Relaxed point defects in NaCuHfSe3 (Pnma)

Each is one defect in a periodic cell, named by the atoms that it adds and removes. Nearby atoms may have rearranged, and its site needn't be the most stable one. Unless it was free, the lattice is the bulk crystal's, which may come from another functional.

Se in place of one Na atom (Cu12Hf12Na11Se37, charge -1), loosely relaxed in r2SCAN:
72
Lattice="0 0 -10.2714 0 -11.4845 0 -13.5839 0 0" pbc="T T T"
Na -3.72 -2.854 -9.759
Na -3.712 -10.523 -9.734
Se -1.454 -8.57 -9.699
Na -3.735 -6.691 -9.732
Se -1.396 -0.944 -9.743
Se -1.44 -4.743 -9.648
Cu -6.684 -8.623 -9.307
Cu -6.659 -4.793 -9.297
Cu -6.662 -0.954 -9.307
Se -8.203 -10.538 -9.001
Se -8.198 -6.696 -8.989
Se -8.174 -2.874 -8.992
Hf -13.473 -10.456 -8.6
Hf -13.502 -6.667 -8.518
Hf -13.445 -2.819 -8.521
Se -11.728 -0.923 -8.099
Se -11.812 -8.575 -7.791
Se -11.778 -4.795 -7.779
Se -4.949 -8.625 -7.622
Se -4.933 -4.799 -7.601
Se -4.93 -0.949 -7.619
Hf -6.692 -10.539 -6.895
Hf -6.661 -6.72 -6.886
Hf -6.636 -2.871 -6.897
Se -1.451 -10.481 -6.532
Se -1.528 -6.607 -6.472
Se -1.249 -2.71 -6.306
Cu -13.333 -0.77 -6.298
Cu -0.012 -8.522 -6.154
Cu -13.498 -4.758 -6.094
Na -10.481 -2.752 -5.934
Se -8.169 -8.624 -5.738
Na -10.485 -6.777 -5.662
Se -8.163 -4.779 -5.718
Se -8.134 -0.98 -5.724
Se -11.591 -11.366 -4.837
Na -3.086 -8.61 -4.781
Na -3.068 -4.715 -4.734
Na -3.057 -0.92 -4.75
Se -5.377 -10.528 -4.436
Se -5.377 -6.712 -4.428
Se -5.356 -2.883 -4.43
Cu -0.118 -10.419 -4.28
Cu -0.362 -6.598 -4.253
Cu -13.553 -2.9 -4.151
Se -12.34 -8.364 -3.976
Se -12.218 -4.904 -3.928
Hf -6.921 -8.634 -3.27
Hf -6.871 -4.797 -3.254
Se -11.594 -1.654 -3.3
Hf -6.884 -0.961 -3.259
Se -8.608 -10.559 -2.56
Se -1.826 -10.557 -2.649
Se -8.604 -6.706 -2.556
Se -1.819 -2.803 -2.605
Se -2.014 -6.645 -2.513
Se -8.53 -2.893 -2.5
Hf -0.234 -8.528 -1.917
Hf -0.211 -4.787 -1.872
Hf -0.082 -0.914 -1.86
Se -5.354 -8.624 -1.193
Se -5.308 -4.82 -1.179
Se -5.305 -0.942 -1.189
Cu -6.874 -10.539 -0.884
Cu -6.869 -6.706 -0.874
Cu -6.774 -2.879 -0.857
Se -12.201 -10.422 -0.797
Se -12.251 -6.683 -0.701
Se -12.215 -2.974 -0.67
Na -9.92 -0.968 -0.456
Na -9.887 -8.596 -0.396
Na -9.871 -4.807 -0.402

Se in place of one Cu atom (Cu11Hf12Na12Se37, charge +1), loosely relaxed in r2SCAN:
72
Lattice="0 0 -10.2714 0 -11.4845 0 -13.5839 0 0" pbc="T T T"
Na -3.734 -10.52 -9.864
Na -3.741 -6.674 -9.83
Na -3.735 -2.872 -9.834
Se -1.372 -0.981 -9.692
Se -1.382 -8.533 -9.579
Se -1.346 -4.788 -9.617
Cu -6.668 -8.605 -9.364
Cu -6.678 -4.769 -9.363
Cu -6.714 -0.953 -9.385
Se -8.202 -10.512 -9.054
Se -8.221 -2.866 -9.053
Se -8.184 -6.689 -9.047
Hf -13.254 -6.734 -8.519
Hf -13.402 -2.907 -8.537
Hf -13.555 -10.488 -8.372
Se -11.599 -8.574 -7.903
Se -11.632 -4.725 -7.797
Se -4.919 -8.612 -7.679
Se -4.931 -4.771 -7.682
Se -4.981 -0.973 -7.716
Se -11.865 -0.9 -7.665
Hf -6.648 -10.521 -6.983
Hf -6.632 -6.698 -6.976
Hf -6.667 -2.878 -6.974
Se -2.045 -11.198 -6.73
Se -1.368 -3.021 -6.366
Se -1.226 -6.608 -6.327
Se -0.796 -9.392 -5.993
Cu -13.299 -4.76 -6.029
Cu -0.082 -0.95 -5.999
Se -8.157 -8.603 -5.807
Se -8.174 -4.793 -5.805
Se -8.178 -0.94 -5.814
Na -10.475 -10.441 -5.713
Na -10.464 -6.728 -5.72
Na -10.412 -2.841 -5.657
Na -3.159 -4.784 -4.632
Se -5.436 -10.514 -4.492
Se -5.425 -6.68 -4.485
Se -5.437 -2.863 -4.497
Na -3.241 -8.571 -4.382
Cu -13.519 -6.687 -4.24
Cu -0.082 -2.867 -4.229
Na -3.273 -0.958 -4.225
Cu -13.401 -10.409 -4.041
Se -12.161 -0.945 -3.965
Se -12.077 -4.709 -3.88
Se -11.963 -8.51 -3.734
Hf -6.963 -8.595 -3.317
Hf -6.952 -4.774 -3.321
Hf -6.969 -0.939 -3.329
Se -8.662 -10.511 -2.604
Se -8.646 -6.687 -2.599
Se -1.743 -6.673 -2.565
Se -8.658 -2.861 -2.616
Se -1.749 -10.468 -2.544
Se -1.812 -2.864 -2.53
Hf -0.027 -8.563 -1.761
Hf -0.099 -4.751 -1.817
Hf -0.108 -0.926 -1.817
Se -5.363 -8.604 -1.264
Se -5.373 -4.77 -1.258
Se -5.378 -0.948 -1.271
Cu -6.892 -10.51 -0.945
Cu -6.882 -6.688 -0.936
Cu -6.9 -2.86 -0.943
Se -12.107 -6.617 -0.675
Se -12.133 -2.83 -0.676
Se -12.217 -10.545 -0.545
Na -9.782 -4.757 -0.464
Na -9.821 -0.92 -0.457
Na -9.903 -8.611 -0.32

Se in place of one Hf atom (Cu12Hf11Na12Se37, charge -2), relaxed in r2SCAN:
72
Lattice="0 0 -10.2714 0 -11.4845 0 -13.5839 0 0" pbc="T T T"
Na -10.173 -0.902 -10.153
Se -1.684 -8.318 -9.952
Na -3.768 -6.528 -9.789
Na -3.682 -2.859 -9.755
Na -3.484 -10.516 -9.719
Se -1.378 -4.688 -9.713
Se -1.332 -1.063 -9.686
Cu -6.667 -8.589 -9.299
Cu -6.663 -4.772 -9.298
Cu -6.671 -0.935 -9.29
Se -8.19 -10.503 -8.969
Se -8.195 -6.681 -8.984
Se -8.17 -2.865 -8.983
Se -13.526 -10.698 -8.644
Hf -0.045 -6.791 -8.634
Hf -13.229 -2.881 -8.444
Se -11.9 -8.655 -7.886
Se -11.772 -5.018 -7.874
Se -4.936 -8.6 -7.608
Se -4.935 -4.772 -7.601
Se -4.923 -0.936 -7.613
Se -11.304 -1.533 -7.474
Hf -6.642 -10.513 -6.88
Hf -6.652 -6.708 -6.89
Hf -6.64 -2.849 -6.89
Se -1.506 -6.696 -6.478
Se -1.302 -10.624 -6.424
Se -1.321 -2.886 -6.44
Cu -13.468 -4.847 -6.161
Cu -13.547 -8.562 -6.093
Cu -13.273 -1.079 -6.077
Na -10.721 -10.572 -5.944
Na -10.633 -6.775 -5.769
Se -8.172 -4.785 -5.753
Se -8.199 -8.611 -5.741
Se -8.134 -0.932 -5.718
Na -10.364 -2.931 -5.236
Na -3.007 -8.647 -4.852
Na -3.041 -4.751 -4.825
Na -2.979 -0.962 -4.84
Se -5.384 -10.494 -4.415
Se -5.402 -6.697 -4.426
Se -5.377 -2.854 -4.418
Cu -0.062 -10.574 -4.314
Cu -0.109 -6.682 -4.337
Cu -0.051 -2.863 -4.246
Se -12.185 -8.605 -3.965
Se -12.158 -4.799 -3.979
Se -12.08 -0.94 -3.868
Hf -6.924 -4.769 -3.271
Hf -6.94 -8.601 -3.24
Hf -6.911 -0.921 -3.239
Se -1.859 -10.538 -2.673
Se -1.874 -6.59 -2.724
Se -1.845 -2.831 -2.625
Se -8.628 -10.52 -2.525
Se -8.633 -6.677 -2.537
Se -8.609 -2.853 -2.529
Hf -0.255 -8.547 -1.915
Hf -0.157 -4.761 -1.892
Hf -0.131 -0.928 -1.894
Se -5.371 -8.598 -1.178
Se -5.36 -4.756 -1.197
Se -5.339 -0.926 -1.168
Cu -6.884 -10.51 -0.865
Cu -6.881 -6.675 -0.878
Cu -6.861 -2.837 -0.862
Se -12.244 -6.695 -0.784
Se -12.294 -10.469 -0.728
Se -12.161 -2.866 -0.737
Na -9.965 -4.775 -0.324
Na -10.044 -8.597 -0.223

Se in place of one Hf atom (Cu12Hf11Na12Se37, charge -1, atomic moments summing to 0.7 μB), loosely relaxed in r2SCAN:
72
Lattice="0 0 -10.2714 0 -11.4845 0 -13.5839 0 0" pbc="T T T"
Na -3.62 -10.511 -9.758
Se -1.553 -8.446 -9.831
Na -3.749 -6.617 -9.76
Se -1.391 -4.734 -9.676
Na -3.697 -2.866 -9.733
Se -1.325 -0.989 -9.675
Cu -6.683 -8.6 -9.292
Cu -6.683 -4.775 -9.289
Cu -6.687 -0.945 -9.288
Se -8.205 -10.513 -8.968
Se -8.207 -6.688 -8.971
Se -8.199 -2.867 -8.969
Se -13.51 -10.574 -8.653
Hf -13.547 -6.753 -8.563
Hf -13.313 -2.91 -8.462
Se -11.843 -8.628 -7.845
Se -11.733 -4.928 -7.818
Se -11.537 -1.248 -7.706
Se -4.944 -8.605 -7.605
Se -4.951 -4.775 -7.594
Se -4.941 -0.949 -7.606
Hf -6.655 -10.521 -6.886
Hf -6.658 -6.706 -6.891
Hf -6.659 -2.858 -6.89
Se -1.295 -10.573 -6.437
Se -1.476 -6.691 -6.443
Se -1.371 -2.896 -6.439
Cu -13.501 -8.532 -6.061
Cu -13.467 -4.826 -6.123
Cu -13.377 -1.059 -6.081
Na -10.62 -10.559 -5.853
Se -8.192 -8.614 -5.726
Na -10.546 -6.738 -5.672
Se -8.164 -4.787 -5.722
Se -8.158 -0.948 -5.714
Na -10.484 -2.932 -5.588
Na -3.056 -8.623 -4.818
Na -3.071 -4.768 -4.77
Na -3.036 -0.962 -4.838
Se -5.407 -10.517 -4.416
Se -5.42 -6.689 -4.422
Se -5.411 -2.861 -4.427
Cu -0.04 -10.558 -4.322
Cu -0.097 -6.685 -4.285
Cu -0.07 -2.872 -4.26
Se -12.136 -8.602 -3.951
Se -12.148 -4.792 -3.967
Se -12.083 -0.968 -3.918
Hf -6.934 -8.608 -3.239
Hf -6.927 -4.77 -3.245
Hf -6.926 -0.939 -3.234
Se -1.83 -10.541 -2.679
Se -1.862 -6.65 -2.655
Se -1.841 -2.845 -2.611
Se -8.632 -10.522 -2.524
Se -8.631 -6.689 -2.537
Se -8.621 -2.862 -2.532
Hf -0.183 -8.58 -1.916
Hf -0.139 -4.773 -1.881
Hf -0.113 -0.955 -1.903
Se -5.369 -8.604 -1.171
Se -5.366 -4.77 -1.176
Se -5.354 -0.943 -1.165
Cu -6.885 -10.518 -0.859
Cu -6.886 -6.685 -0.863
Cu -6.88 -2.852 -0.856
Se -12.221 -10.5 -0.736
Se -12.22 -6.683 -0.738
Se -12.171 -2.895 -0.717
Na -9.913 -4.788 -0.391
Na -9.968 -8.592 -0.286
Na -9.999 -0.956 -0.187

Se in place of one Hf atom (Cu12Hf11Na12Se37, charge +1, atomic moments summing to 0.8 μB), loosely relaxed in r2SCAN:
72
Lattice="0 0 -10.2714 0 -11.4845 0 -13.5839 0 0" pbc="T T T"
Na -3.717 -10.527 -9.805
Na -3.763 -6.69 -9.796
Na -3.762 -2.879 -9.796
Se -1.368 -8.633 -9.646
Se -1.414 -4.787 -9.604
Se -1.363 -0.937 -9.647
Cu -6.695 -8.616 -9.353
Cu -6.697 -4.789 -9.352
Cu -6.694 -0.96 -9.353
Se -8.206 -10.528 -9.027
Se -8.209 -6.698 -9.027
Se -8.208 -2.873 -9.027
Se -13.428 -10.536 -8.661
Hf -13.425 -6.699 -8.464
Hf -13.424 -2.891 -8.46
Se -11.777 -8.627 -7.774
Se -11.778 -0.952 -7.786
Se -4.943 -8.611 -7.664
Se -11.724 -4.787 -7.727
Se -4.949 -4.783 -7.661
Se -4.942 -0.955 -7.664
Hf -6.646 -10.527 -6.949
Hf -6.647 -6.702 -6.947
Hf -6.647 -2.866 -6.947
Se -1.278 -10.533 -6.384
Se -1.414 -6.693 -6.366
Se -1.415 -2.886 -6.368
Cu -13.463 -8.534 -5.997
Cu -13.48 -4.792 -6.039
Cu -13.459 -1.046 -6
Se -8.18 -8.619 -5.79
Se -8.168 -4.788 -5.787
Se -8.18 -0.958 -5.789
Na -10.506 -10.534 -5.723
Na -10.447 -2.885 -5.553
Na -10.446 -6.692 -5.55
Na -3.113 -8.623 -4.745
Na -3.134 -4.785 -4.678
Na -3.114 -0.951 -4.74
Se -5.42 -10.526 -4.47
Se -5.42 -6.702 -4.468
Se -5.42 -2.865 -4.467
Cu -0.024 -10.538 -4.291
Cu -0.085 -6.7 -4.206
Cu -0.086 -2.883 -4.21
Se -12.114 -8.605 -3.889
Se -12.165 -4.788 -3.899
Se -12.11 -0.974 -3.891
Hf -6.948 -8.62 -3.305
Hf -6.944 -4.786 -3.309
Hf -6.948 -0.953 -3.305
Se -8.645 -10.531 -2.587
Se -1.813 -10.526 -2.627
Se -8.642 -6.703 -2.593
Se -8.643 -2.874 -2.592
Se -1.854 -6.698 -2.539
Se -1.853 -2.866 -2.538
Hf -0.15 -8.597 -1.86
Hf -0.146 -0.972 -1.863
Hf -0.142 -4.784 -1.798
Se -5.376 -8.615 -1.232
Se -5.379 -4.786 -1.232
Se -5.375 -0.957 -1.233
Cu -6.89 -10.526 -0.909
Cu -6.89 -6.698 -0.908
Cu -6.891 -2.867 -0.909
Se -12.169 -10.529 -0.718
Se -12.197 -6.688 -0.664
Se -12.198 -2.887 -0.665
Na -9.873 -4.787 -0.466
Na -9.877 -8.597 -0.4
Na -9.879 -0.976 -0.399

Na in place of one Se atom (Cu12Hf12Na13Se35, charge +1), loosely relaxed in r2SCAN:
72
Lattice="0 0 -10.2714 0 -11.4845 0 -13.5839 0 0" pbc="T T T"
Na -3.674 -10.532 -10.257
Na -3.672 -6.69 -9.887
Na -3.671 -2.886 -9.889
Se -1.351 -8.703 -9.468
Se -1.364 -4.785 -9.452
Se -1.359 -0.872 -9.466
Cu -6.648 -8.62 -9.438
Cu -6.655 -4.788 -9.421
Cu -6.651 -0.958 -9.439
Se -8.167 -10.53 -9.14
Se -8.17 -6.705 -9.11
Se -8.175 -2.872 -9.112
Hf -13.188 -10.537 -8.61
Hf -13.442 -6.718 -8.303
Hf -13.437 -2.865 -8.305
Se -4.905 -8.623 -7.756
Se -4.907 -0.956 -7.758
Se -11.683 -8.595 -7.677
Se -4.912 -4.789 -7.737
Se -11.681 -0.991 -7.671
Se -11.774 -4.791 -7.584
Hf -6.644 -10.535 -7.051
Na -2.627 -10.547 -6.975
Hf -6.624 -6.698 -7.034
Hf -6.627 -2.888 -7.036
Cu -13.547 -9.226 -6.181
Se -1.377 -6.91 -6.215
Se -1.372 -2.656 -6.218
Cu -13.553 -0.354 -6.181
Se -8.143 -8.625 -5.875
Cu -13.556 -4.78 -5.932
Se -8.149 -4.792 -5.866
Se -8.143 -0.959 -5.874
Na -10.51 -10.534 -5.535
Na -10.475 -6.716 -5.478
Na -10.475 -2.862 -5.475
Na -3.057 -4.782 -4.806
Se -5.339 -10.529 -4.582
Se -5.398 -6.686 -4.557
Se -5.398 -2.886 -4.559
Cu -0.254 -10.532 -4.17
Na -3.168 -8.498 -4.149
Cu -0.13 -6.661 -4.084
Cu -0.124 -2.907 -4.086
Na -3.171 -1.069 -4.133
Se -12.271 -8.631 -3.887
Se -12.262 -0.939 -3.88
Se -12.166 -4.786 -3.79
Hf -6.919 -8.609 -3.412
Hf -6.916 -4.785 -3.38
Hf -6.919 -0.963 -3.412
Se -8.606 -10.532 -2.701
Se -8.625 -6.71 -2.683
Se -8.628 -2.869 -2.683
Se -1.845 -10.524 -2.402
Se -1.837 -6.67 -2.359
Se -1.833 -2.899 -2.357
Hf -0.093 -8.578 -1.761
Hf -0.094 -0.98 -1.767
Hf -0.092 -4.785 -1.68
Se -5.351 -8.595 -1.342
Se -5.35 -4.789 -1.317
Se -5.351 -0.985 -1.343
Cu -6.85 -10.532 -1.028
Cu -6.877 -6.688 -0.999
Cu -6.878 -2.889 -0.998
Se -12.049 -10.527 -0.689
Na -9.792 -8.58 -0.51
Se -12.17 -6.716 -0.539
Na -9.841 -4.789 -0.513
Se -12.176 -2.86 -0.535
Na -9.797 -0.994 -0.51

Na in place of one Se atom (Cu12Hf12Na13Se35, charge +3), loosely relaxed in r2SCAN:
72
Lattice="0 0 -10.2714 0 -11.4845 0 -13.5839 0 0" pbc="T T T"
Na -3.781 -6.674 -9.956
Na -3.78 -2.896 -9.949
Cu -6.682 -8.618 -9.567
Cu -6.68 -0.949 -9.56
Cu -6.651 -4.784 -9.533
Se -1.366 -8.731 -9.377
Se -1.405 -4.792 -9.397
Se -1.368 -0.855 -9.374
Se -8.2 -10.526 -9.265
Se -8.179 -6.694 -9.234
Se -8.179 -2.872 -9.232
Hf -13.101 -10.54 -8.759
Hf -13.475 -2.891 -8.251
Hf -13.483 -6.697 -8.246
Se -4.94 -8.613 -7.893
Se -4.936 -0.951 -7.889
Se -4.919 -4.784 -7.839
Se -11.734 -0.951 -7.557
Se -11.752 -8.649 -7.534
Se -11.814 -4.799 -7.503
Hf -6.68 -10.528 -7.181
Hf -6.635 -6.686 -7.163
Hf -6.632 -2.888 -7.162
Na -2.946 -10.51 -6.976
Se -1.48 -2.772 -6.152
Se -1.493 -6.825 -6.146
Se -8.159 -8.616 -6.008
Se -8.144 -4.786 -5.996
Se -8.157 -0.956 -6.008
Cu -13.237 -8.223 -5.769
Cu 0 -4.805 -5.848
Cu -13.22 -1.365 -5.786
Na -10.338 -6.656 -5.46
Na -10.387 -10.537 -5.435
Na -10.329 -2.924 -5.449
Se -5.349 -10.522 -4.715
Se -5.418 -6.685 -4.683
Se -5.417 -2.877 -4.681
Na -3.166 -4.781 -4.62
Cu -0.17 -6.621 -3.964
Cu -0.165 -2.97 -3.961
Na -3.378 -8.49 -3.852
Na -3.386 -1.071 -3.834
Cu -13.318 -10.528 -3.737
Se -12.102 -8.533 -3.7
Se -12.177 -4.795 -3.703
Se -12.104 -1.04 -3.712
Hf -6.95 -8.595 -3.547
Hf -6.924 -4.78 -3.505
Hf -6.95 -0.964 -3.547
Se -8.632 -10.526 -2.818
Se -8.643 -6.698 -2.788
Se -8.642 -2.87 -2.787
Se -1.739 -10.532 -2.473
Se -1.847 -6.662 -2.261
Se -1.846 -2.915 -2.256
Hf -0.135 -8.526 -1.638
Hf -0.059 -4.796 -1.568
Hf -0.13 -1.059 -1.638
Se -5.378 -8.598 -1.469
Se -5.38 -0.971 -1.467
Se -5.357 -4.785 -1.443
Cu -6.879 -10.524 -1.148
Cu -6.882 -6.678 -1.118
Cu -6.883 -2.89 -1.115
Se -11.978 -10.536 -0.704
Na -9.704 -8.557 -0.663
Na -9.703 -1.015 -0.661
Na -9.772 -4.787 -0.634
Se -12.165 -6.726 -0.43
Se -12.162 -2.864 -0.441
Na -3.783 -10.531 -0.001

Na in place of one Se atom (Cu12Hf12Na13Se35, charge +2, atomic moments summing to 0.6 μB), relaxed in r2SCAN:
72
Lattice="0 0 -10.2714 0 -11.4845 0 -13.5839 0 0" pbc="T T T"
Na -3.732 -6.674 -9.971
Na -3.729 -2.898 -9.971
Cu -6.683 -8.619 -9.565
Cu -6.682 -0.95 -9.561
Cu -6.655 -4.784 -9.532
Se -1.375 -8.727 -9.375
Se -1.415 -4.793 -9.393
Se -1.373 -0.857 -9.377
Se -8.202 -10.526 -9.262
Se -8.182 -6.694 -9.23
Se -8.182 -2.875 -9.228
Hf -13.1 -10.539 -8.761
Hf -13.474 -6.698 -8.264
Hf -13.467 -2.884 -8.269
Se -4.942 -8.614 -7.892
Se -4.938 -0.95 -7.891
Se -4.923 -4.784 -7.841
Se -11.717 -0.948 -7.559
Se -11.743 -8.651 -7.528
Se -11.809 -4.797 -7.498
Hf -6.68 -10.529 -7.175
Hf -6.635 -6.685 -7.159
Hf -6.633 -2.887 -7.158
Na -2.892 -10.507 -7.041
Se -1.484 -2.762 -6.161
Se -1.49 -6.828 -6.149
Se -8.165 -8.615 -6.007
Se -8.15 -4.786 -5.992
Se -8.163 -0.957 -6.007
Cu -13.239 -8.243 -5.765
Cu -13.581 -4.799 -5.847
Cu -13.225 -1.35 -5.798
Na -10.437 -10.53 -5.454
Na -10.386 -6.65 -5.464
Na -10.385 -2.927 -5.467
Se -5.35 -10.525 -4.711
Se -5.411 -6.685 -4.682
Se -5.409 -2.88 -4.681
Na -3.108 -4.786 -4.537
Cu -0.159 -6.615 -3.952
Cu -0.161 -2.965 -3.964
Na -3.335 -8.496 -3.857
Na -3.341 -1.071 -3.841
Cu -13.337 -10.526 -3.721
Se -12.097 -8.54 -3.688
Se -12.171 -4.787 -3.693
Se -12.109 -1.032 -3.714
Hf -6.948 -8.598 -3.547
Hf -6.922 -4.781 -3.505
Hf -6.948 -0.966 -3.547
Se -8.632 -10.528 -2.817
Se -8.642 -6.7 -2.789
Se -8.643 -2.872 -2.788
Se -1.768 -10.532 -2.477
Se -1.861 -6.66 -2.269
Se -1.858 -2.92 -2.269
Hf -0.138 -8.516 -1.62
Hf -0.133 -1.065 -1.628
Se -5.378 -8.599 -1.467
Hf -0.074 -4.794 -1.54
Se -5.379 -0.974 -1.466
Se -5.358 -4.786 -1.44
Cu -6.88 -10.526 -1.148
Cu -6.885 -6.676 -1.117
Cu -6.886 -2.893 -1.115
Se -11.98 -10.541 -0.699
Na -9.748 -8.549 -0.652
Na -9.83 -4.789 -0.63
Na -9.745 -1.03 -0.644
Se -12.153 -6.721 -0.417
Se -12.151 -2.872 -0.428
Na -3.722 -10.53 -0.065

Na in place of one Hf atom (Cu12Hf11Na13Se36, charge -3), loosely relaxed in r2SCAN:
72
Lattice="0 0 -10.2714 0 -11.4845 0 -13.5839 0 0" pbc="T T T"
Na -3.595 -6.667 -9.87
Na -3.593 -2.912 -9.876
Se -1.434 -8.493 -9.74
Se -1.347 -4.788 -9.7
Se -1.436 -1.075 -9.747
Na -3.448 -10.527 -9.634
Cu -6.674 -8.612 -9.298
Cu -6.667 -4.788 -9.304
Cu -6.673 -0.965 -9.298
Se -8.19 -10.529 -8.977
Se -8.19 -6.693 -8.983
Se -8.19 -2.881 -8.983
Na -13.414 -10.526 -8.603
Hf -13.424 -6.791 -8.526
Hf -13.427 -2.78 -8.527
Se -11.757 -4.788 -7.848
Se -11.659 -8.468 -7.721
Se -11.66 -1.106 -7.721
Se -4.943 -8.615 -7.613
Se -4.939 -4.788 -7.618
Se -4.942 -0.957 -7.614
Hf -6.649 -10.534 -6.888
Hf -6.643 -6.716 -6.901
Hf -6.643 -2.865 -6.9
Se -1.445 -6.679 -6.47
Se -1.445 -2.897 -6.468
Se -1.47 -10.527 -6.337
Cu -13.486 -4.788 -6.157
Cu -13.52 -8.585 -6.105
Cu -13.527 -0.981 -6.117
Na -10.779 -10.527 -5.806
Se -8.165 -8.621 -5.729
Na -10.619 -6.684 -5.722
Se -8.17 -4.792 -5.744
Na -10.62 -2.886 -5.717
Se -8.166 -0.958 -5.727
Na -2.935 -8.661 -4.765
Na -2.985 -4.787 -4.752
Na -2.937 -0.912 -4.768
Se -5.399 -10.528 -4.424
Se -5.399 -6.701 -4.439
Se -5.399 -2.87 -4.436
Cu -0.165 -10.529 -4.275
Cu -0.093 -6.673 -4.318
Cu -0.091 -2.898 -4.323
Se -12.18 -8.598 -3.972
Se -12.142 -4.785 -3.98
Se -12.18 -0.971 -3.976
Hf -6.927 -4.785 -3.265
Hf -6.924 -8.623 -3.243
Hf -6.924 -0.947 -3.242
Se -1.839 -6.691 -2.653
Se -1.837 -2.879 -2.656
Se -8.613 -10.532 -2.543
Se -1.863 -10.529 -2.531
Se -8.617 -6.7 -2.543
Se -8.617 -2.878 -2.542
Hf -0.164 -4.787 -1.901
Hf -0.117 -8.66 -1.837
Hf -0.113 -0.916 -1.838
Se -5.356 -8.627 -1.176
Se -5.358 -4.79 -1.191
Se -5.355 -0.954 -1.176
Cu -6.883 -10.533 -0.867
Cu -6.873 -6.712 -0.874
Cu -6.873 -2.868 -0.874
Se -12.125 -10.53 -0.848
Se -12.178 -6.688 -0.746
Se -12.177 -2.887 -0.747
Na -9.976 -4.788 -0.313
Na -10.112 -8.618 -0.026
Na -10.108 -0.953 -0.031

Na in place of one Hf atom (Cu12Hf11Na13Se36, charge -2, atomic moments summing to 0.8 μB), loosely relaxed in r2SCAN:
72
Lattice="0 0 -10.2714 0 -11.4845 0 -13.5839 0 0" pbc="T T T"
Na -3.631 -6.665 -9.833
Na -3.632 -2.915 -9.844
Na -3.517 -10.527 -9.682
Se -1.443 -8.498 -9.74
Se -1.349 -4.789 -9.701
Se -1.448 -1.075 -9.734
Cu -6.67 -8.611 -9.293
Cu -6.665 -4.788 -9.298
Cu -6.67 -0.965 -9.293
Se -8.188 -10.529 -8.97
Se -8.189 -6.693 -8.977
Se -8.189 -2.88 -8.976
Na -13.397 -10.53 -8.636
Hf -13.397 -6.793 -8.569
Hf -13.397 -2.786 -8.56
Se -11.76 -4.791 -7.844
Se -11.657 -8.469 -7.731
Se -11.665 -1.108 -7.718
Se -4.937 -8.617 -7.606
Se -4.933 -4.787 -7.61
Se -4.936 -0.959 -7.607
Hf -6.647 -10.534 -6.883
Hf -6.642 -6.714 -6.894
Hf -6.643 -2.867 -6.894
Se -1.43 -6.696 -6.477
Se -1.428 -2.886 -6.467
Se -1.441 -10.521 -6.335
Cu -13.499 -4.793 -6.153
Cu -13.517 -8.58 -6.116
Cu -13.536 -0.973 -6.102
Na -10.667 -10.532 -5.828
Se -8.16 -8.622 -5.714
Na -10.562 -6.685 -5.72
Se -8.166 -4.789 -5.725
Na -10.561 -2.891 -5.722
Se -8.159 -0.959 -5.71
Na -3.015 -8.654 -4.738
Na -3.046 -4.784 -4.742
Na -3.013 -0.912 -4.741
Se -5.409 -10.529 -4.413
Se -5.405 -6.702 -4.425
Se -5.407 -2.869 -4.425
Cu -0.143 -10.555 -4.298
Cu -0.089 -6.669 -4.326
Cu -0.091 -2.909 -4.332
Se -12.211 -8.61 -3.991
Se -12.157 -4.783 -3.983
Se -12.203 -0.974 -3.976
Hf -6.926 -4.786 -3.252
Hf -6.927 -8.621 -3.231
Hf -6.927 -0.95 -3.23
Se -1.839 -6.687 -2.656
Se -1.837 -2.872 -2.656
Se -8.614 -10.532 -2.539
Se -1.86 -10.525 -2.544
Se -8.62 -6.7 -2.537
Se -8.619 -2.878 -2.538
Hf -0.189 -4.775 -1.893
Hf -0.147 -8.648 -1.814
Hf -0.14 -0.904 -1.802
Se -5.354 -8.623 -1.172
Se -5.356 -4.791 -1.185
Se -5.354 -0.956 -1.172
Se -12.131 -10.525 -0.87
Cu -6.88 -10.532 -0.861
Cu -6.873 -6.709 -0.869
Cu -6.873 -2.87 -0.868
Se -12.178 -6.69 -0.77
Se -12.177 -2.88 -0.762
Na -9.933 -4.784 -0.338
Na -10.054 -8.621 -0.088
Na -10.061 -0.95 -0.081
